Relaxed structures from a DFT study of Ga on N's site in GaN (P63mc)

They can include metastable forms, forms that only their symmetry keeps from distorting, and reference structures, such as a clean host or a free molecule. Many lattices were held, and may come from another functional. Learned potentials proposed many of the starting structures, and made any amorphous part.

A supercell with the defect (79 Ga and 77 N atoms, charge +2), relaxed in HSE06:
156
Lattice="11.1438 -2.7574 5.1846 -1.592 -8.2721 10.3692 6.3679 -5.5148 -10.3692" pbc="T T T"
N 7.96 -6.437 -8.387
Ga 6.343 -7.369 -7.813
N 6.336 -7.37 -5.868
N 9.594 -7.39 -5.86
N 12.738 -7.343 -5.795
N 4.748 -4.597 -5.83
Ga 7.966 -6.574 -5.319
Ga 6.376 -9.192 -5.192
Ga 4.771 -6.434 -5.19
Ga 11.145 -6.436 -5.175
N 7.96 -6.565 -3.357
Ga 7.962 -4.685 -3.39
N 6.364 -9.217 -3.242
N 9.556 -9.224 -3.24
N 12.734 -9.189 -3.234
N 15.906 -9.194 -3.243
N 4.787 -6.429 -3.232
N 11.129 -6.431 -3.221
N 3.195 -3.677 -3.22
N 6.365 -3.668 -3.237
Ga 4.771 -10.113 -2.583
Ga 7.957 -10.127 -2.594
Ga 11.153 -10.126 -2.599
Ga 14.32 -10.111 -2.593
Ga 6.351 -7.392 -2.612
Ga 9.565 -7.399 -2.607
Ga 12.729 -7.356 -2.587
Ga 15.897 -7.364 -2.603
Ga 4.78 -4.603 -2.592
Ga 7.949 -4.624 -0.877
N 6.301 -7.476 -0.661
N 9.614 -7.481 -0.658
N 6.356 -12.877 -0.622
N 4.741 -10.156 -0.631
N 7.95 -10.128 -0.634
N 11.176 -10.139 -0.648
N 14.328 -10.092 -0.64
N 3.195 -7.34 -0.637
N 12.719 -7.337 -0.633
N 4.845 -4.575 -0.629
N 11.075 -4.575 -0.62
N 3.18 -1.832 -0.629
Ga 4.764 -11.973 0.027
Ga 11.157 -11.951 0.001
Ga 7.936 -11.947 0.014
Ga 14.333 -11.923 0.002
Ga 6.328 -9.278 0.004
Ga 9.586 -9.286 0.002
Ga 3.182 -9.185 0.002
Ga 12.735 -9.186 -0.002
Ga 7.96 -6.778 -0.018
Ga 4.794 -6.445 0.01
Ga 11.119 -6.446 0.013
Ga 14.305 -6.43 0.007
Ga 3.166 -3.674 -0.003
Ga 1.581 -0.92 0.016
Ga 6.166 -3.381 0.145
N 7.959 -6.452 1.917
N 3.188 -3.689 1.939
N 9.555 -14.695 1.952
N 4.775 -11.958 1.994
N 7.949 -11.954 1.986
N 11.147 -11.946 1.955
N 14.333 -11.941 1.958
N 3.175 -9.189 1.956
N 6.361 -9.2 1.954
N 9.556 -9.204 1.952
N 12.738 -9.19 1.952
N 1.59 -6.437 1.953
N 4.781 -6.434 1.954
N 11.141 -6.431 1.958
N 6.345 -3.64 2.012
N 9.571 -3.645 2.016
Ga 6.364 -12.875 2.609
Ga 9.563 -12.86 2.587
Ga 12.74 -12.847 2.603
Ga 4.763 -10.101 2.586
Ga 7.958 -10.1 2.583
Ga 11.152 -10.112 2.598
Ga 14.329 -10.105 2.594
Ga 3.18 -7.352 2.591
Ga 6.358 -7.363 2.595
Ga 9.561 -7.366 2.591
Ga 12.739 -7.358 2.586
Ga 1.588 -4.601 2.586
Ga 4.759 -4.613 2.615
Ga 7.956 -4.602 2.569
Ga 11.163 -4.609 2.624
Ga 3.204 -1.855 2.565
Ga 6.372 -1.788 2.645
N 9.574 -12.873 4.544
N 4.766 -10.084 4.542
N 7.964 -10.084 4.539
N 6.372 -7.356 4.54
N 12.746 -7.357 4.537
N 3.184 -7.348 4.543
N 9.554 -7.35 4.536
N 1.595 -4.595 4.537
N 7.954 -4.604 4.518
N 14.314 -15.627 4.58
N 12.736 -12.861 4.555
N 1.578 -10.108 4.552
N 11.147 -10.11 4.551
N 4.785 -4.61 4.551
N 11.143 -4.6 4.563
N 6.369 -12.879 4.666
Ga 4.694 -11.901 5.106
Ga 8.039 -11.898 5.107
Ga 12.732 -14.692 5.209
Ga 11.158 -11.942 5.196
Ga 3.167 -9.172 5.188
Ga 6.368 -9.181 5.185
Ga 9.567 -9.176 5.184
Ga 12.742 -9.194 5.186
Ga 1.599 -6.43 5.184
Ga 4.781 -6.444 5.188
Ga 7.961 -6.434 5.178
Ga 11.147 -6.443 5.178
Ga 3.196 -3.708 5.183
Ga 6.372 -3.68 5.183
Ga 9.536 -3.687 5.177
N 7.965 -11.939 7.132
N 3.18 -9.191 7.139
N 6.369 -9.189 7.138
N 9.551 -9.191 7.133
N 1.585 -6.445 7.136
N 4.778 -6.447 7.136
N 7.96 -6.431 7.129
N 11.146 -6.445 7.122
N 12.725 -14.699 7.153
N 11.128 -11.95 7.154
Ga 9.547 -12.875 7.785
Ga 12.729 -12.864 7.782
Ga 1.593 -10.108 7.782
Ga 4.78 -10.079 7.775
Ga 7.957 -10.081 7.776
Ga 11.142 -10.105 7.778
Ga -0.002 -7.353 7.789
Ga 3.18 -7.344 7.775
Ga 6.373 -7.342 7.778
Ga 9.55 -7.346 7.767
N 11.141 -10.103 9.735
N 4.732 -9.954 9.723
N 8.005 -9.965 9.725
N 3.164 -7.3 9.731
N 6.381 -7.326 9.728
N 9.562 -7.306 9.717
Ga 11.158 -11.934 10.381
Ga 3.128 -9.099 10.373
Ga 6.373 -9.13 10.389
Ga 9.608 -9.1 10.381
Ga 8.167 -11.658 10.522
N 11.14 -11.951 12.328
N 6.371 -9.178 12.338
N 9.552 -9.191 12.331
Ga 7.958 -10.063 13.019
